Relaxed crystal structures

LiNdS2 (I41/amd), relaxed in r2SCAN:
{"group": "I4_1/amd", "origin": 2, "cell": {"a": 5.623, "c": 11.465}, "sites": [["Li", "4a", 0, 0.75, 0.125], ["Nd", "4b", 0, 0.25, 0.375], ["S", "8e", 0, 0.25, 0.1283]]}

LiNdS2 (P4/mmm), relaxed in r2SCAN:
{"group": "P4/mmm", "cell": {"a": 4.046, "c": 5.499}, "sites": [["Nd", "1a", 0, 0, 0], ["Li", "1d", 0.5, 0.5, 0.5], ["S", "1c", 0.5, 0.5, 0], ["S", "1b", 0, 0, 0.5]]}

LiNdS2 (P4/nmm), relaxed in r2SCAN:
{"group": "P4/nmm", "origin": 2, "cell": {"a": 4.098, "c": 11.26}, "sites": [["Li", "2a", 0.75, 0.25, 0], ["Nd", "2c", 0.25, 0.25, 0.3425], ["S", "2c", 0.25, 0.25, 0.1135], ["S", "2c", 0.25, 0.25, 0.6161]]}

LiNdS2 (C2/m), relaxed in r2SCAN:
{"group": "C2/m", "cell": {"a": 26.152, "b": 4.05, "c": 6.827, "beta": 94.99}, "sites": [["Nd", "4i", 0.563, 0, 0.1974], ["Nd", "4i", 0.6892, 0, 0.5957], ["Li", "4i", 0.8199, 0, 0.9471], ["Li", "4i", 0.9397, 0, 0.3145], ["S", "2a", 0, 0, 0], ["S", "4i", 0.1252, 0, 0.384], ["S", "4i", 0.2524, 0, 0.7491], ["S", "4i", 0.3749, 0, 0.1115], ["S", "2d", 0, 0.5, 0.5]]}

LiNdS2 (Pmma), relaxed in r2SCAN:
{"group": "Pmma", "cell": {"a": 7.908, "b": 4.032, "c": 11.487}, "sites": [["Nd", "2a", 0, 0, 0], ["Nd", "2f", 0.25, 0.5, 0.2806], ["Li", "2f", 0.25, 0.5, 0.7138], ["Li", "2c", 0, 0, 0.5], ["S", "2f", 0.25, 0.5, 0.0065], ["S", "2f", 0.25, 0.5, 0.5077], ["S", "4i", -0.0004, 0, 0.2431]]}

LiNdS2 (Pm), relaxed in r2SCAN:
{"group": "Pm", "cell": {"a": 8.022, "b": 4.046, "c": 11.877, "beta": 108.8}, "sites": [["Nd", "1a", 0, 0, 0], ["Nd", "1a", 0.4947, 0, 0.0024], ["Nd", "1a", 0.2042, 0, 0.4745], ["Nd", "1b", 0.6158, 0.5, 0.7158], ["Li", "1b", 0.4255, 0.5, 0.2606], ["Li", "1b", 0.8587, 0.5, 0.2617], ["Li", "1a", 0.7425, 0, 0.4581], ["Li", "1b", 0.0841, 0.5, 0.718], ["S", "1b", 0.2361, 0.5, 0.9794], ["S", "1b", 0.734, 0.5, 0.9789], ["S", "1a", 0.0719, 0, 0.2335], ["S", "1a", 0.6013, 0, 0.2373], ["S", "1b", 0.4613, 0.5, 0.4765], ["S", "1b", 0.971, 0.5, 0.4929], ["S", "1a", 0.3746, 0, 0.7374], ["S", "1a", 0.8693, 0, 0.7431]]}

LiNdS2 (Pm), relaxed in r2SCAN:
{"group": "Pm", "cell": {"a": 8.043, "b": 4.046, "c": 11.218, "beta": 89.01}, "sites": [["Nd", "1a", 0, 0, 0], ["Nd", "1a", 0.5091, 0, 1.0068], ["Nd", "1a", 0.979, 0, 0.4769], ["Nd", "1b", 0.2703, 0.5, 0.7194], ["Li", "1b", 0.3104, 0.5, 0.2663], ["Li", "1b", 0.7404, 0.5, 0.2627], ["Li", "1a", 0.5268, 0, 0.4632], ["Li", "1b", 0.73, 0.5, 0.7231], ["S", "1b", 0.254, 0.5, 0.9862], ["S", "1b", 0.7537, 0.5, 0.9743], ["S", "1a", 0.97, 0, 0.2346], ["S", "1a", 0.4956, 0, 0.2427], ["S", "1b", 0.2344, 0.5, 0.4802], ["S", "1b", 0.7376, 0.5, 0.4958], ["S", "1a", 0.019, 0, 0.7399], ["S", "1a", 0.5078, 0, 0.7457]]}

LiNdS2 (Cm), relaxed in r2SCAN:
{"group": "Cm", "cell": {"a": 17.3, "b": 4.045, "c": 8.059, "beta": 103.14}, "sites": [["Nd", "2a", 0, 0, 0], ["Nd", "2a", 0.0078, 0, 0.5111], ["Nd", "2a", 0.3149, 0, 0.1672], ["Li", "2a", 0.686, 0, 0.4197], ["Li", "2a", 0.6744, 0, 0.8364], ["Li", "2a", 0.3166, 0, 0.6704], ["S", "2a", 0.4945, 0, 0.2513], ["S", "2a", 0.4901, 0, 0.747], ["S", "2a", 0.158, 0, 0.0564], ["S", "2a", 0.1668, 0, 0.5854], ["S", "2a", 0.8339, 0, 0.4201], ["S", "2a", 0.8318, 0, 0.9266]]}
